Relaxed structures: Fm-3m LaSe(100) on Fm-3m TbTe(100)

1 cell of LaSe(100) on 1 of TbTe(100), with [01-1] along [011]; the film is strained by +1.0% and +1.0% in the plane and −0.1% along its normal. The learned potential PET-MAD placed the film on the substrate, for up to three pairs of terminations. DFT then relaxed up to 6 Å on each side of the interface, with the rest of the substrate held and the rest of the film rigid, and the same atoms of each slab alone.

The interface (4 La, 4 Se, 4 Tb and 4 Te atoms), relaxed in r2SCAN+rVV10:
16
Lattice="4.3454 0 0 0 4.3454 0 0 0 35.84" pbc="T T F"
Te 0.015 4.304 6.996
Tb 2.187 2.132 7.624
Tb 0.017 4.301 10.105
Te 2.191 2.13 10.562
Tb 2.176 2.14 13.532
Te 0.003 4.313 13.47
Te 2.17 2.142 16.518
Tb 4.343 4.314 16.739
Se 4.343 4.314 19.607
La 2.17 2.141 19.682
Se 2.171 2.139 22.675
La 4.343 4.311 22.66
La 2.171 2.136 25.693
Se 4.343 4.309 25.654
La 4.342 4.313 28.546
Se 2.17 2.14 28.832

The strained slab of Fm-3m LaSe(100) alone (4 La and 4 Se atoms), relaxed in r2SCAN+rVV10:
8
Lattice="4.3454 0 0 0 4.3454 0 0 0 22.4" pbc="T T F"
Se 4.343 4.316 6.514
La 2.171 2.144 6.836
Se 2.171 2.141 9.724
La 4.344 4.313 9.668
La 2.172 2.139 12.724
Se 4.344 4.312 12.685
La 4.343 4.316 15.577
Se 2.172 2.143 15.862
